Relaxed structures from a DFT study of the aqueous oxidation of the Si-H bond of SiH2F-H by H2O2; 3 further explicit waters, multistep oxidation

They can include metastable forms and fragments. Learned potentials proposed many of the starting structures.

The reactants' complex (1 F, 11 H, 5 O and 1 Si atoms, singlet), relaxed in B3LYP-D4 in a continuum of water:
18
pbc="F F F"
F 0.283 -3.61 -1.478
Si 0.724 -2.11 -0.916
H 1.676 -2.449 0.157
O -0.358 1.085 2.648
O 0.357 -0.162 2.51
O 1.335 0.113 -0.012
O -0.433 1.817 -1.204
O -2.213 0.813 0.7
H 1.313 -1.489 -2.117
H -0.567 -1.55 -0.48
H -1.104 0.981 1.993
H 0.789 0.799 -0.47
H 0.812 -0.054 1.634
H 2.26 0.365 -0.155
H -0.293 2.774 -1.125
H -0.582 1.659 -2.15
H -2.335 -0.13 0.509
H -1.665 1.149 -0.044

The products' complex (1 F, 11 H, 5 O and 1 Si atoms, singlet), relaxed in B3LYP-D4 in a continuum of water:
18
pbc="F F F"
F 0.054 -2.243 0.839
Si 0.632 -2.248 -0.689
H 0.593 0.736 1.709
O -0.223 0.449 2.187
O -2.231 1.324 0.538
O 0.872 -0.718 -1.183
O -1.16 0.753 -1.88
O 1.932 1.161 0.609
H 1.934 -2.932 -0.629
H -0.394 -2.945 -1.488
H -0.248 -0.511 2.048
H 0.089 -0.146 -1.483
H -2.393 2.262 0.721
H -1.522 1.051 1.177
H -0.877 1.572 -2.315
H -1.574 1.037 -1.021
H 2.808 0.905 0.935
H 1.709 0.493 -0.076

An intermediate (1 F, 11 H, 5 O and 1 Si atoms, singlet), relaxed in B3LYP-D4 in a continuum of water:
18
pbc="F F F"
F -0.162 -3.422 -1.67
Si 0.008 -2.367 -0.384
H -0.62 -1.159 -0.948
O -0.781 -0.404 2.039
O 0.369 -0.991 1.409
O 1.876 1.05 0.772
O 0.308 1.939 -1.322
O -1.889 1.189 0.2
H -0.763 -3.079 0.653
H 1.479 -2.353 -0.25
H -1.202 0.15 1.316
H 1.376 1.449 0.021
H 0.977 -0.204 1.212
H 1.898 1.736 1.457
H 0.357 2.866 -1.605
H 0.448 1.419 -2.13
H -2.517 0.714 -0.366
H -1.162 1.467 -0.403

An intermediate (1 F, 11 H, 5 O and 1 Si atoms, singlet), relaxed in B3LYP-D4 in a continuum of water:
18
pbc="F F F"
F 0.619 1.309 3.491
Si 0.032 0.289 2.227
H 1.338 -0.403 2.051
O -0.476 -0.95 0.817
O -1.844 -0.721 0.397
O 2.273 1.341 -1.124
O -1.612 -0.173 -2.38
O 0.716 -0.757 -1.316
H -0.329 1.419 1.333
H -1.044 -0.302 3.06
H -1.944 -0.378 -1.479
H -2.28 -1.555 0.647
H 1.325 0.049 -1.262
H 1.913 1.947 -0.456
H -0.053 -0.519 -1.92
H 3.156 1.107 -0.795
H -2.015 -0.838 -2.96
H 0.226 -0.863 -0.33
